Relaxed structures: V4AlGa

In V4AlGa, every V atom was replaced by Ti, Cr, Nb or Ta. Each began in the structure of V4AlGa, and the atoms and the lattice relaxed within its symmetry.

V4AlGa (Cmmm), relaxed in LDA (GPAW):
{"group": "Cmmm", "cell": {"a": 4.343, "b": 8.473, "c": 4.341}, "sites": [["Al", "2c", 0, 0.5, 0.5], ["Ga", "2a", 0, 0, 0], ["V", "4i", 0, 0.3186, 0], ["V", "4j", 0, 0.1828, 0.5]]}

V4AlGa (Cmmm), relaxed in LAK (VASP):
{"group": "Cmmm", "cell": {"a": 4.464, "b": 8.629, "c": 4.469}, "sites": [["Al", "2c", 0, 0.5, 0.5], ["Ga", "2a", 0, 0, 0], ["V", "4i", 0, 0.3224, 0], ["V", "4j", 0, 0.1809, 0.5]]}

V4AlGa (Cmmm), relaxed in OFR2 (VASP):
{"group": "Cmmm", "cell": {"a": 4.393, "b": 8.506, "c": 4.391}, "sites": [["Al", "2c", 0, 0.5, 0.5], ["Ga", "2a", 0, 0, 0], ["V", "4i", 0, 0.3201, 0], ["V", "4j", 0, 0.1808, 0.5]]}

Ti4AlGa (Cmmm), relaxed in PBEsol (VASP):
{"group": "Cmmm", "cell": {"a": 4.479, "b": 9.595, "c": 4.479}, "sites": [["Al", "2c", 0, 0.5, 0.5], ["Ga", "2a", 0, 0, 0], ["Ti", "4i", 0, 0.3344, 0], ["Ti", "4j", 0, 0.1668, 0.5]]}

Ti4AlGa (Cmmm), relaxed in LDA (GPAW):
{"group": "Cmmm", "cell": {"a": 4.436, "b": 9.49, "c": 4.435}, "sites": [["Al", "2c", 0, 0.5, 0.5], ["Ga", "2a", 0, 0, 0], ["Ti", "4i", 0, 0.3343, 0], ["Ti", "4j", 0, 0.1668, 0.5]]}

Cr4AlGa (Cmmm), relaxed in PBEsol (VASP):
{"group": "Cmmm", "cell": {"a": 4.142, "b": 8.487, "c": 4.142}, "sites": [["Al", "2c", 0, 0.5, 0.5], ["Cr", "4i", 0, 0.3159, 0], ["Cr", "4j", 0, 0.1838, 0.5], ["Ga", "2a", 0, 0, 0]]}

Cr4AlGa (Cmmm), relaxed in LDA (GPAW):
{"group": "Cmmm", "cell": {"a": 4.107, "b": 8.418, "c": 4.108}, "sites": [["Al", "2c", 0, 0.5, 0.5], ["Cr", "4i", 0, 0.3158, 0], ["Cr", "4j", 0, 0.1839, 0.5], ["Ga", "2a", 0, 0, 0]]}

Nb4AlGa (Cmmm), relaxed in PBEsol (VASP):
{"group": "Cmmm", "cell": {"a": 4.845, "b": 8.625, "c": 4.845}, "sites": [["Al", "2c", 0, 0.5, 0.5], ["Ga", "2a", 0, 0, 0], ["Nb", "4i", 0, 0.3349, 0], ["Nb", "4j", 0, 0.1664, 0.5]]}

Nb4AlGa (Cmmm), relaxed in LDA (GPAW):
{"group": "Cmmm", "cell": {"a": 4.811, "b": 8.534, "c": 4.811}, "sites": [["Al", "2c", 0, 0.5, 0.5], ["Ga", "2a", 0, 0, 0], ["Nb", "4i", 0, 0.3349, 0], ["Nb", "4j", 0, 0.1663, 0.5]]}

Ta4AlGa (Cmmm), relaxed in PBEsol (VASP):
{"group": "Cmmm", "cell": {"a": 4.816, "b": 8.736, "c": 4.815}, "sites": [["Al", "2c", 0, 0.5, 0.5], ["Ga", "2a", 0, 0, 0], ["Ta", "4i", 0, 0.3344, 0], ["Ta", "4j", 0, 0.1674, 0.5]]}

Ta4AlGa (Cmmm), relaxed in LDA (GPAW):
{"group": "Cmmm", "cell": {"a": 4.785, "b": 8.642, "c": 4.785}, "sites": [["Al", "2c", 0, 0.5, 0.5], ["Ga", "2a", 0, 0, 0], ["Ta", "4i", 0, 0.3343, 0], ["Ta", "4j", 0, 0.1675, 0.5]]}

Ta4AlGa (Cmmm), relaxed in LAK (VASP):
{"group": "Cmmm", "cell": {"a": 4.887, "b": 8.934, "c": 4.888}, "sites": [["Al", "2c", 0, 0.5, 0.5], ["Ga", "2a", 0, 0, 0], ["Ta", "4i", 0, 0.3347, 0], ["Ta", "4j", 0, 0.1676, 0.5]]}

Ta4AlGa (Cmmm), relaxed in OFR2 (VASP):
{"group": "Cmmm", "cell": {"a": 4.818, "b": 8.747, "c": 4.818}, "sites": [["Al", "2c", 0, 0.5, 0.5], ["Ga", "2a", 0, 0, 0], ["Ta", "4i", 0, 0.3347, 0], ["Ta", "4j", 0, 0.1672, 0.5]]}

Ti4AlGa (Cmmm), held on the lattice of V4AlGa, relaxed in r2SCAN (VASP):
{"group": "Cmmm", "cell": {"a": 4.411, "b": 8.563, "c": 4.409}, "sites": [["Al", "2c", 0, 0.5, 0.5], ["Ga", "2a", 0, 0, 0], ["Ti", "4i", 0, 0.3356, 0], ["Ti", "4j", 0, 0.165, 0.5]]}

Ti4AlGa (Cmmm), held on the lattice of V4AlGa, relaxed in PBEsol (VASP):
{"group": "Cmmm", "cell": {"a": 4.383, "b": 8.531, "c": 4.38}, "sites": [["Al", "2c", 0, 0.5, 0.5], ["Ga", "2a", 0, 0, 0], ["Ti", "4i", 0, 0.335, 0], ["Ti", "4j", 0, 0.1656, 0.5]]}

Ti4AlGa (Cmmm), held on the lattice of V4AlGa, relaxed in LDA (GPAW):
{"group": "Cmmm", "cell": {"a": 4.343, "b": 8.471, "c": 4.341}, "sites": [["Al", "2c", 0, 0.5, 0.5], ["Ga", "2a", 0, 0, 0], ["Ti", "4i", 0, 0.335, 0], ["Ti", "4j", 0, 0.1658, 0.5]]}
